Relaxed crystal structures

LiZnAlS3 (P21), relaxed in r2SCAN:
{"group": "P2_1", "cell": {"a": 7.738, "b": 6.226, "c": 9.965, "beta": 100.02}, "sites": [["Zn", "2a", 0.0261, 0.5002, 0.1103], ["Zn", "2a", 0.5231, 0.5, 0.1147], ["Li", "2a", 0.3023, -0.0024, 0.2242], ["Li", "2a", 0.8622, 0.4954, 0.4412], ["Al", "2a", 0.7956, -0.0014, 0.2172], ["Al", "2a", 0.3645, 0.4984, 0.4505], ["S", "2a", 0.0144, 0.876, 0.1145], ["S", "2a", 0.5346, 0.8759, 0.1097], ["S", "2a", 0.2995, 0.3872, 0.2311], ["S", "2a", 0.7984, 0.362, 0.2106], ["S", "2a", 0.374, 0.8616, 0.454], ["S", "2a", 0.8493, 0.8866, 0.4369]]}

MgZn2Be3S6 (Pc), relaxed in r2SCAN:
{"group": "Pn", "cell": {"a": 10.975, "b": 6.327, "c": 5.976, "beta": 90.01}, "sites": [["Mg", "2a", 0.17, 0.0906, 0], ["Be", "2a", 0.8286, 0.0856, 0.0013], ["Be", "2a", 0.6699, 0.5728, 0.0032], ["Be", "2a", 0.3353, 0.5928, -0.0022], ["Zn", "2a", -0.0074, 0.5743, 0.0018], ["Zn", "2a", 0.5015, 0.0828, 0.0019], ["S", "2a", 0.1774, 0.101, 0.406], ["S", "2a", 0.8401, 0.1056, 0.3549], ["S", "2a", 0.6783, 0.5529, 0.3579], ["S", "2a", 0.3199, 0.602, 0.3598], ["S", "2a", 0.0005, 0.5622, 0.3934], ["S", "2a", 0.4825, 0.0751, 0.3881]]}

MgZn2Be3S6 (Pna21), relaxed in r2SCAN:
{"group": "Pna2_1", "cell": {"a": 6.289, "b": 22.039, "c": 5.98}, "sites": [["Zn", "4a", 0.0883, 0.0394, 0], ["Mg", "4a", 0.0857, 0.3743, -0.0045], ["Zn", "4a", 0.0909, 0.7096, 0.0005], ["Be", "4a", 0.0749, 0.2078, -0.0017], ["Be", "4a", 0.0778, 0.5427, -0.0008], ["Be", "4a", 0.0745, 0.8751, 0.0005], ["S", "4a", 0.0991, 0.0473, 0.3892], ["S", "4a", 0.0976, 0.3786, 0.4041], ["S", "4a", 0.1069, 0.7171, 0.3893], ["S", "4a", 0.0658, 0.2029, 0.3551], ["S", "4a", 0.071, 0.5329, 0.3522], ["S", "4a", 0.0536, 0.8714, 0.3543]]}

ZnBe2S3 (P61), relaxed in r2SCAN:
{"group": "P6_1", "cell": {"a": 6.163, "c": 17.543}, "sites": [["Zn", "6a", 0.3359, 0.0017, 0], ["Be", "6a", -0.008, 0.3308, 0.003], ["Be", "6a", 0.6662, 0.6731, 0.0001], ["S", "6a", 0.3319, -0.0254, 0.1307], ["S", "6a", -0.0285, 0.3285, 0.1261], ["S", "6a", 0.6859, 0.6903, 0.1219]]}

LiZn2Be2AlS6 (Pna21), relaxed in r2SCAN:
{"group": "Pna2_1", "cell": {"a": 19.06, "b": 7.386, "c": 6.029}, "sites": [["Zn", "4a", 0.0271, 0.1251, 0.0029], ["Zn", "4a", 0.365, 0.1196, 0], ["Li", "4a", 0.6961, 0.1256, -0.0015], ["Be", "4a", 0.0244, 0.6253, -0.0009], ["Be", "4a", 0.3623, 0.6239, 0.0014], ["Al", "4a", 0.6907, 0.6279, 0.0002], ["S", "4a", 0.0319, 0.1407, 0.3913], ["S", "4a", 0.3704, 0.1289, 0.3867], ["S", "4a", 0.6954, 0.1434, 0.3932], ["S", "4a", 0.022, 0.6091, 0.3552], ["S", "4a", 0.3602, 0.6171, 0.3523], ["S", "4a", 0.6857, 0.6118, 0.3737]]}

ZnBe2S3 (P31), relaxed in r2SCAN:
{"group": "P3_1", "cell": {"a": 6.161, "c": 17.531}, "sites": [["Zn", "3a", 0.0014, 0.0063, 0], ["Be", "3a", 0.6727, 0.3364, -0.0003], ["Be", "3a", 0.3303, 0.6621, -0.0003], ["Zn", "3a", 0.3374, -0.0002, 0.1652], ["Be", "3a", -0.003, 0.3398, 0.1683], ["Be", "3a", 0.6568, 0.6595, 0.1653], ["S", "3a", -0.0258, 0.002, 0.1323], ["S", "3a", 0.6893, 0.3561, 0.1213], ["S", "3a", 0.3273, 0.6409, 0.1212], ["S", "3a", 0.3568, -0.0001, 0.2959], ["S", "3a", -0.0011, 0.358, 0.2913], ["S", "3a", 0.6401, 0.6411, 0.2871]]}

MgZn2Be3S6 (Pna21), relaxed in r2SCAN:
{"group": "Pna2_1", "cell": {"a": 18.868, "b": 7.344, "c": 5.984}, "sites": [["Zn", "4a", 0.0306, 0.1213, 0], ["Mg", "4a", 0.3633, 0.1251, -0.0022], ["Zn", "4a", 0.6948, 0.1235, 0.0002], ["Be", "4a", 0.0251, 0.6273, 0.0004], ["Be", "4a", 0.3581, 0.6258, -0.002], ["Be", "4a", 0.6927, 0.624, 0.0004], ["S", "4a", 0.0334, 0.1392, 0.3903], ["S", "4a", 0.3667, 0.1432, 0.4045], ["S", "4a", 0.7009, 0.146, 0.3888], ["S", "4a", 0.0172, 0.6107, 0.3535], ["S", "4a", 0.3549, 0.6094, 0.3549], ["S", "4a", 0.6912, 0.6017, 0.3539]]}

ZnBe2S3 (Cc), relaxed in r2SCAN:
{"group": "Cc", "cell": {"a": 10.693, "b": 6.159, "c": 11.653, "beta": 90.03}, "sites": [["Zn", "4a", 0.003, 0.1654, 0], ["Be", "4a", 0.3334, 0.1577, 0.0005], ["Be", "4a", 0.6621, 0.1681, 0.0008], ["Zn", "4a", 0.8298, -0.0023, 0.2508], ["Be", "4a", 0.1705, -0.0003, 0.2507], ["Be", "4a", 0.5002, -0.0026, 0.2508], ["S", "4a", 0.0125, 0.1743, 0.1972], ["S", "4a", 0.3349, 0.141, 0.184], ["S", "4a", 0.6532, 0.1789, 0.1848], ["S", "4a", 0.8202, 0.0131, 0.4494], ["S", "4a", 0.1788, 0.0131, 0.4327], ["S", "4a", 0.4993, -0.0184, 0.4329]]}
